Relaxed surfaces of Cu2MgSiS4 (I-42m)

Miller indices refer to the conventional cell with roughly a = 5.4 Å, c = 10.1 Å. A slab's termination, or an adsorbate's site, needn't be the most stable one. Unless it was free, the lattice is the bulk crystal's, which may come from another functional.

A (211) slab (10 Cu, 5 Mg, 20 S and 5 Si atoms), relaxed in r2SCAN+rVV10 with the first 14 atoms held:
40
Lattice="6.3516 0 0 -0.4788 9.8974 0 0 0 25.6696" pbc="T T F"
S 5.103 2.864 10.792
Si 5.873 8.436 11.256
S 3.819 8.993 11.488
Cu 4.974 4.894 11.841
S 2.826 5.531 12.311
Mg 4.075 1.351 12.426
S 1.795 2.187 12.774
Cu 2.697 7.706 13.011
S 0.55 8.488 13.133
Si 1.798 4.163 13.597
S 6.096 4.72 13.828
Cu 0.899 0.62 14.182
S 5.103 1.258 14.651
Mg 5.873 6.975 14.767
S 4.898 4.156 7.424
S 3.813 0.904 7.997
Cu 0.511 3.705 8.065
S 3.006 7.317 8.194
Mg 4.82 8.973 8.457
Cu 4.763 6.042 8.675
Si 4.105 2.795 8.862
S 2.132 3.52 9.393
Cu 2.486 9.16 9.528
S 0.37 9.784 9.843
Mg 2.072 5.941 9.977
S 6.023 6.445 10.459
Cu 0.875 2.072 10.649
S 3.592 7.796 15.11
Cu 5.004 3.428 15.432
S 2.782 4.156 15.49
Si 3.687 9.762 16.057
S 2.045 0.349 16.203
Mg 1.225 2.576 16.51
Cu 3.023 6.165 16.667
S 0.598 6.708 16.984
Cu 0.083 8.845 17.143
S 5.636 3.42 17.667
Si 5.357 5.489 17.704
S 4.606 9.848 17.876
S 3.801 6.184 18.77

A (101) slab (12 Cu, 6 Mg, 24 S and 6 Si atoms), relaxed in r2SCAN+rVV10:
48
Lattice="5.3779 0 0 0 11.5086 0 0 0 28.5839" pbc="T T F"
S 0.774 3.419 7.696
S 4.06 10.172 7.904
Mg 4.859 1.125 8.287
S 4.194 6.17 8.688
Cu 5.062 8.256 8.73
Cu 2.409 2.602 8.95
S 1.601 0.515 9.294
Si 5.344 4.525 9.343
Si 2.809 10.293 9.587
S 1.609 8.549 9.883
S 4.163 2.87 10.23
Cu 2.894 6.728 10.455
Cu 0.063 1.023 10.955
S 1.269 5.119 10.982
S 3.994 10.805 11.332
Mg 0.111 8.913 11.801
Mg 2.641 3.434 12.119
S 3.961 7.105 12.471
S 1.314 1.488 12.783
Cu 0.119 5.448 12.942
Cu 2.764 11.27 13.189
S 1.54 9.407 13.727
S 4.276 3.747 13.939
Si 2.762 7.701 14.145
Si 0.073 2.022 14.439
S 1.587 5.977 14.644
S 4.229 0.316 14.857
Cu 0.076 9.962 15.395
Cu 2.808 4.276 15.642
S 4.003 8.236 15.801
S 1.272 2.618 16.112
Mg 5.33 6.29 16.464
Mg 2.8 0.81 16.783
S 1.305 10.427 17.252
S 3.958 4.605 17.602
Cu 2.751 8.701 17.629
Cu 0.205 2.996 18.129
S 1.474 6.854 18.354
S 4.298 1.175 18.701
Si 0.12 10.939 18.997
Si 2.655 5.199 19.241
S 4.29 9.208 19.29
Cu 5.098 7.122 19.634
Cu 2.373 1.467 19.854
S 1.505 3.554 19.896
Mg 2.17 8.599 20.297
S 1.371 11.06 20.68
S 3.463 6.304 20.888

A (101) slab (20 Cu, 10 Mg, 40 S and 10 Si atoms), relaxed in r2SCAN+rVV10:
80
Lattice="5.3779 0 0 0 11.5086 0 0 0 38.0932" pbc="T T F"
S 0.749 3.437 7.689
S 4.035 10.145 7.89
Mg 4.823 1.116 8.255
S 4.152 6.169 8.723
Cu 5.041 8.244 8.749
Cu 2.383 2.589 8.921
S 1.578 0.5 9.241
Si 5.32 4.527 9.348
Si 2.783 10.278 9.57
S 1.576 8.547 9.913
S 4.138 2.851 10.2
Cu 2.869 6.734 10.503
Cu 0.035 1.004 10.9
S 1.237 5.118 10.997
S 3.965 10.797 11.311
Mg 0.091 8.923 11.845
Mg 2.604 3.398 12.069
S 3.924 7.135 12.532
S 1.284 1.451 12.726
Cu 0.09 5.477 12.956
Cu 2.73 11.241 13.165
S 1.509 9.417 13.791
S 4.248 3.729 13.858
Si 2.743 7.719 14.227
Si 0.028 2 14.361
S 1.511 6.026 14.69
S 4.209 0.289 14.818
Cu 2.725 4.26 15.49
Cu 0.046 9.962 15.464
S 3.938 8.28 15.921
S 1.261 2.576 16.01
Mg 0.06 6.472 16.632
Mg 2.71 0.724 16.699
S 3.94 4.676 17.385
S 1.248 10.387 17.367
Cu 2.745 8.713 17.832
Cu 0.026 2.996 17.886
S 4.217 1.166 18.572
S 1.505 6.932 18.572
Si 0.039 10.962 19.039
Si 2.727 5.244 19.054
S 1.528 3.531 19.521
S 4.194 9.274 19.521
Cu 2.715 1.702 20.207
Cu 0.056 7.493 20.261
S 1.251 0.022 20.708
S 3.937 5.819 20.726
Mg 0.021 3.974 21.394
Mg 2.749 9.734 21.462
S 3.95 2.121 22.083
S 1.249 7.926 22.173
Cu 0.036 0.437 22.604
Cu 2.735 6.244 22.629
S 1.52 4.408 23.275
S 4.2 10.18 23.404
Si 2.717 2.698 23.732
Si 0.054 8.487 23.866
S 1.559 0.969 24.235
S 4.198 6.789 24.302
Cu 0.041 4.965 24.928
Cu 2.779 10.729 25.137
S 3.973 3.247 25.367
S 1.235 9.072 25.561
Mg 5.293 1.3 26.024
Mg 2.78 7.283 26.248
S 1.276 5.409 26.782
S 3.926 11.088 27.096
Cu 2.724 3.694 27.194
Cu 0.18 9.472 27.59
S 1.449 1.846 27.893
S 4.265 7.659 28.18
Si 0.094 5.928 28.524
Si 2.631 0.171 28.746
S 4.267 4.197 28.852
Cu 5.071 2.109 29.173
Cu 2.352 7.962 29.344
S 1.463 10.037 29.371
Mg 2.134 3.582 29.838
S 1.346 6.061 30.203
S 3.438 1.261 30.405

A (102) slab (12 Cu, 6 Mg, 24 S and 6 Si atoms), relaxed in r2SCAN+rVV10:
48
Lattice="5.3779 0 0 0 14.8059 0 0 0 23.7601" pbc="T T F"
S 1.111 3.528 6.857
S 1.554 10.738 6.99
S 1.48 7.226 7.179
S 1.231 14.398 7.305
Mg 2.364 1.738 7.667
Cu 2.216 5.177 7.748
Cu 2.472 12.593 7.8
Si 2.248 9.018 7.9
Cu 0.248 3.342 8.921
Cu 0.369 10.665 8.922
S 4.033 9.005 9.011
S 4.304 12.558 9.027
Mg 5.372 6.872 9.087
Si 0.063 14.397 9.061
S 4.268 1.382 9.188
S 3.915 4.96 9.226
Cu 2.774 1.336 10.93
S 1.503 3.265 10.872
Cu 2.761 8.709 10.894
Mg 2.744 12.482 10.943
S 1.253 14.417 10.864
Si 2.716 5.018 10.985
S 1.286 10.489 11.022
S 1.507 6.798 11.061
S 3.975 5.039 12.738
S 4.196 8.729 12.699
Mg 0.055 3.045 12.817
Si 0.027 10.509 12.775
Cu 0.085 14.191 12.83
S 3.942 1.11 12.896
Cu 0.072 6.818 12.866
S 4.192 12.262 12.888
S 1.226 10.567 14.535
S 1.579 14.145 14.572
Si 2.752 1.13 14.699
S 1.615 2.97 14.734
S 1.344 6.522 14.749
Mg 2.683 8.656 14.673
Cu 3.058 4.862 14.838
Cu 2.937 12.185 14.839
Si 4.937 6.509 15.86
Cu 5.161 2.934 15.96
Cu 4.905 10.35 16.012
Mg 5.053 13.789 16.093
S 3.92 1.129 16.456
S 4.169 8.301 16.581
S 4.243 4.789 16.77
S 3.8 11.999 16.903

A (112) slab (8 Cu, 4 Mg, 16 S and 4 Si atoms), relaxed in r2SCAN+rVV10 with the first 12 atoms held:
32
Lattice="6.3516 0 0 0 7.6056 0 0 0 26.3671" pbc="T T F"
Mg 1.798 0 10.975
Cu 4.974 1.901 10.975
Si 1.798 3.803 10.975
Cu 4.974 5.704 10.975
S 1.801 3.803 13.115
S 4.844 1.713 13.252
S 4.844 5.893 13.252
S 1.575 0 13.417
Si 5.873 0 14.02
Cu 2.697 1.901 14.02
Mg 5.873 3.803 14.02
Cu 2.697 5.704 14.02
S 3.166 1.689 7.032
S 3.166 5.917 7.032
S 6.16 0 7.101
Si 4.192 0 7.881
Mg 3.662 3.803 8.019
Cu 1.214 1.386 8.117
Cu 1.214 6.219 8.117
S 4.097 0 10.051
S 0.758 2.104 10.177
S 0.758 5.502 10.177
S 3.858 3.803 10.41
S 5.918 0 16.184
S 2.659 2.098 16.31
S 2.659 5.508 16.31
Cu 0.488 1.99 16.538
S 5.636 3.803 16.465
Cu 0.488 5.615 16.538
Mg 3.608 0 16.872
Si 3.614 3.803 17.343
S 3.524 3.803 19.306

A (103) slab (8 Cu, 4 Mg, 16 S and 4 Si atoms), relaxed in r2SCAN+rVV10 with the first 12 atoms held:
32
Lattice="5.3779 0 0 -2.689 9.5371 0 0 0 25.5177" pbc="T T F"
Mg 2.689 0.439 10.746
S 1.211 2.374 11.044
Cu 2.689 4.071 11.463
S 1.478 5.993 11.74
Si 2.689 7.702 12.18
S 1.478 9.411 12.62
Cu 0 1.796 12.898
S 3.9 3.493 13.317
Mg 0 5.428 13.615
S -1.478 7.362 13.912
Cu 0 9.059 14.332
S 1.478 1.444 14.609
S 1.034 3.128 7.492
S 0.96 6.972 7.792
Cu 2.648 1.833 7.966
Mg 2.264 5.114 8.34
S 4.291 0.863 8.893
Cu 2.317 8.111 9.005
Si -0.025 2.707 9.304
S -1.185 4.456 9.76
Cu 0.218 6.428 9.857
S -1.432 8.006 10.473
Si 2.714 3.134 15.079
S 1.552 4.914 15.459
Cu 2.946 6.749 15.925
S 1.244 8.384 16.153
Mg -0.079 0.942 16.502
Cu -0.269 4.663 16.664
S 3.823 2.832 16.848
Si -0.496 8.196 17.326
S -1.216 6.32 17.79
S 1.445 0.283 18.276

A (323) slab (16 Cu, 8 Mg, 32 S and 8 Si atoms), relaxed in r2SCAN+rVV10 with the first 24 atoms held:
64
Lattice="9.9089 0 0 -3.7645 10.8755 0 0 0 24.9016" pbc="T T F"
Cu -1.729 10.53 10.573
S -0.804 2.852 10.705
Si 8.45 0.825 10.915
Cu 4.954 1.995 11.256
S 5.695 4.16 11.259
S 2.404 5.424 11.456
Mg 1.459 3.165 11.597
S -1.151 6.418 11.604
Cu 7.873 4.335 11.939
S 5.034 7.532 12.071
Si 4.378 5.505 12.28
Cu 0.883 6.675 12.621
S 1.623 8.84 12.625
S -1.667 10.104 12.821
S 8.451 0.223 12.969
Mg -2.612 7.845 12.963
Cu 3.802 9.015 13.304
S 4.727 1.336 13.436
Si 0.307 10.185 13.645
Cu 0.576 0.479 13.987
S 1.317 2.645 13.99
S 7.935 3.908 14.186
Mg 6.99 1.649 14.328
S 4.38 4.903 14.335
S 4.458 1.285 7.025
S 1.241 2.407 7.067
S 7.67 3.277 7.353
Cu -0.1 4.088 7.709
Cu 0.042 10.35 7.931
S 3.791 4.511 7.99
Si 3.096 2.526 8.128
Cu 6.375 1.701 8.16
Mg 9.26 1.592 8.295
S 0.313 6.102 8.309
S 3.289 7.999 8.65
S 6.845 6.984 8.662
Mg 6.121 4.639 8.761
Cu 2.424 5.99 9.11
Si -1.153 7.027 9.516
S -0.43 9.064 9.549
Cu 5.181 8.174 9.786
S 5.958 10.444 9.757
S 6.46 0.685 10.147
S 2.916 1.795 10.196
Mg 1.951 9.176 10.172
Cu 3.492 2.819 14.697
S 0.602 6.014 14.83
Si -0.028 3.942 15.149
Mg 2.879 6.512 15.237
S 6.992 7.255 15.347
Cu -0.766 7.632 15.49
Cu 6.405 4.974 15.624
S 3.818 8.65 15.613
S 0.16 9.68 15.733
Mg 2.445 0.765 16.174
Cu 2.302 10.152 16.165
S -3.494 10.669 16.186
Si 5.803 8.578 16.728
S 6.778 1.268 16.8
Cu 8.978 1.554 16.791
S 3.503 2.776 17.039
Si 5.576 3.034 17.039
S 0.079 3.488 17.136
S 6.316 4.713 17.859

A (111) slab (12 Cu, 6 Mg, 24 S and 6 Si atoms), relaxed in r2SCAN+rVV10 with the first 20 atoms held:
48
Lattice="7.6056 0 0 -3.8028 10.8622 0 0 0 24.5653" pbc="T T F"
Cu 1.901 1.717 10.281
Cu 5.704 1.717 10.281
S -2.09 8.328 10.722
S 2.09 8.328 10.722
Mg 0 9.531 11.172
Si 3.803 9.531 11.172
S 0 5.368 11.445
S 3.803 5.236 11.798
Cu -1.901 6.482 12.062
Cu 1.901 6.482 12.062
S 2.09 2.231 12.503
S 5.516 2.231 12.503
Mg 0 3.434 12.953
Si 3.803 3.434 12.953
S 3.803 10.134 13.226
S 0 10.002 13.579
Cu 1.901 0.386 13.843
Cu 5.704 0.386 13.843
S -1.713 6.997 14.284
S 1.713 6.997 14.284
S -1.693 9.688 6.867
S 1.693 9.688 6.867
S 3.803 7.003 7.925
S 0 6.37 8.04
Si 0 10.023 7.985
Mg 3.803 9.553 8.082
Cu -1.636 7.867 8.398
Cu 1.636 7.867 8.398
S 1.754 3.563 8.942
S 5.852 3.563 8.942
Mg 3.803 4.958 9.239
Si 0 4.693 9.364
S 3.803 0.533 9.609
S 0 0.391 9.932
Si 0 8.187 14.814
Mg 3.803 8.197 14.855
S 3.803 3.983 15.042
Cu 1.803 4.981 15.144
Cu 5.803 4.981 15.144
S 0 3.785 15.429
Mg 3.803 1.652 15.696
S 1.659 0.78 16.119
S 5.947 0.78 16.119
Si 0 2.064 16.858
S 0 8.666 16.857
Cu -2.124 9.551 16.9
Cu 2.124 9.551 16.9
S 3.803 8.214 17.247
